Relaxed structures: Fm-3m ScS(100) on Fm-3m HfN(100)

4 cells of ScS(100) on 5 of HfN(100), with [01-1] along [01-3]; the film is strained by −3.0% and −3.0% in the plane and +0.9% along its normal. The learned potential PET-MAD placed the film on the substrate, for up to three pairs of terminations. DFT then relaxed up to 6 Å on each side of the interface, with the rest of the substrate held and the rest of the film rigid, and the same atoms of each slab alone.

The interface (30 Hf, 30 N, 20 S and 20 Sc atoms), relaxed in r2SCAN+rVV10:
100
Lattice="3.192 6.3839 0 -6.3839 3.192 0 0 0 38.4" pbc="T T F"
N -6.377 3.192 6.75
N -3.185 3.192 6.75
N 0.007 3.192 6.75
N -3.185 6.384 6.75
N 0.007 6.384 6.75
Hf -1.591 1.596 6.951
Hf -4.783 4.788 6.951
Hf -1.591 4.788 6.951
Hf 1.601 4.788 6.951
Hf -1.591 7.98 6.951
N -1.592 1.595 9.089
Hf -6.382 3.191 9.111
Hf -3.19 3.191 9.111
Hf 0.002 3.191 9.111
N -4.784 4.787 9.089
N -1.592 4.787 9.089
N 1.6 4.787 9.089
Hf -3.19 6.383 9.111
Hf 0.002 6.383 9.111
N -1.592 7.979 9.089
N 0 0 11.362
Hf -1.596 1.596 11.362
N -3.192 3.192 11.362
N 0 3.192 11.362
Hf -4.788 4.788 11.362
Hf -1.596 4.788 11.362
Hf 1.596 4.788 11.362
N -3.192 6.384 11.362
N 0 6.384 11.362
Hf -1.596 7.98 11.362
Hf 0 0.008 13.645
N -1.596 1.596 13.621
Hf -3.193 3.184 13.645
Hf -0.008 3.192 13.645
N -4.794 4.794 13.579
N -1.602 4.782 13.579
N 1.602 4.794 13.579
Hf -3.192 6.384 13.628
Hf 0.008 6.383 13.645
N -1.59 7.974 13.579
Hf -4.786 4.768 15.849
Hf -1.576 4.79 15.849
Hf 1.576 4.786 15.849
Hf -1.598 8 15.849
Hf -1.596 1.596 15.921
N -3.192 6.384 15.9
N -3.181 3.193 15.959
N 0.001 3.181 15.959
N -0.001 6.394 15.96
N 3.182 6.383 15.959
N -4.779 4.797 18.043
N -1.605 4.797 18.043
N 1.605 4.779 18.043
Hf -3.192 6.384 18.029
N -1.605 7.971 18.043
Hf -3.197 3.231 18.187
Hf 0.039 3.198 18.186
Hf -0.039 6.378 18.187
Hf -3.186 9.537 18.187
N -1.596 1.596 18.299
Sc -1.594 1.595 20.802
S 0.807 2.429 20.89
S -2.428 3.995 20.89
S 2.433 5.579 20.89
S -0.802 7.145 20.89
Sc -4.785 3.191 21.261
Sc 0.003 4.787 21.261
Sc -3.19 6.383 21.326
S -1.593 1.595 23.55
Sc 0.808 2.404 23.579
Sc -2.402 3.996 23.579
Sc 2.408 5.577 23.579
Sc -0.803 7.17 23.579
S -4.785 3.191 23.701
S 0.002 4.787 23.701
S -3.189 6.383 23.74
Sc -1.593 1.595 26.241
S 0.801 2.393 26.241
Sc -4.785 3.192 26.241
S -2.391 3.99 26.241
Sc 0.003 4.787 26.241
S 2.397 5.585 26.241
Sc -3.189 6.383 26.241
S -0.795 7.181 26.241
S -1.595 1.59 28.791
S -4.787 3.186 28.791
S 0.001 4.782 28.791
S -3.191 6.378 28.791
Sc 0.8 2.388 28.911
Sc -2.392 3.984 28.911
Sc 2.396 5.58 28.911
Sc -0.796 7.176 28.911
Sc -1.597 1.59 31.26
Sc -4.789 3.186 31.26
Sc -0.001 4.782 31.26
Sc -3.193 6.378 31.26
S 0.797 2.388 31.63
S -2.395 3.984 31.63
S 2.393 5.58 31.63
S -0.799 7.176 31.63

The strained slab of Fm-3m ScS(100) alone (20 S and 20 Sc atoms), relaxed in r2SCAN+rVV10:
40
Lattice="3.192 6.3839 0 -6.3839 3.192 0 0 0 24" pbc="T T F"
S 0.803 2.392 6.605
S -2.389 3.988 6.605
S 2.399 5.584 6.605
S -0.793 7.18 6.605
Sc -1.591 1.594 7.015
Sc -4.783 3.19 7.015
Sc 0.005 4.786 7.015
Sc -3.187 6.382 7.015
Sc 0.804 2.393 9.336
Sc -2.388 3.989 9.336
Sc 2.4 5.585 9.336
Sc -0.792 7.181 9.336
S -1.59 1.595 9.457
S -4.782 3.191 9.457
S 0.006 4.787 9.457
S -3.186 6.383 9.457
Sc -1.589 1.598 12.004
S 0.805 2.396 12.004
Sc -4.781 3.194 12.004
S -2.387 3.992 12.004
Sc 0.007 4.79 12.004
S 2.401 5.588 12.004
Sc -3.185 6.386 12.004
S -0.791 7.184 12.004
S -1.591 1.592 14.554
S -4.783 3.188 14.554
S 0.005 4.784 14.554
S -3.187 6.38 14.554
Sc 0.804 2.39 14.674
Sc -2.388 3.986 14.674
Sc 2.4 5.582 14.674
Sc -0.792 7.178 14.674
Sc -1.593 1.592 17.023
Sc -4.785 3.188 17.023
Sc 0.003 4.784 17.023
Sc -3.189 6.38 17.023
S 0.801 2.39 17.393
S -2.391 3.986 17.393
S 2.397 5.582 17.393
S -0.795 7.178 17.393
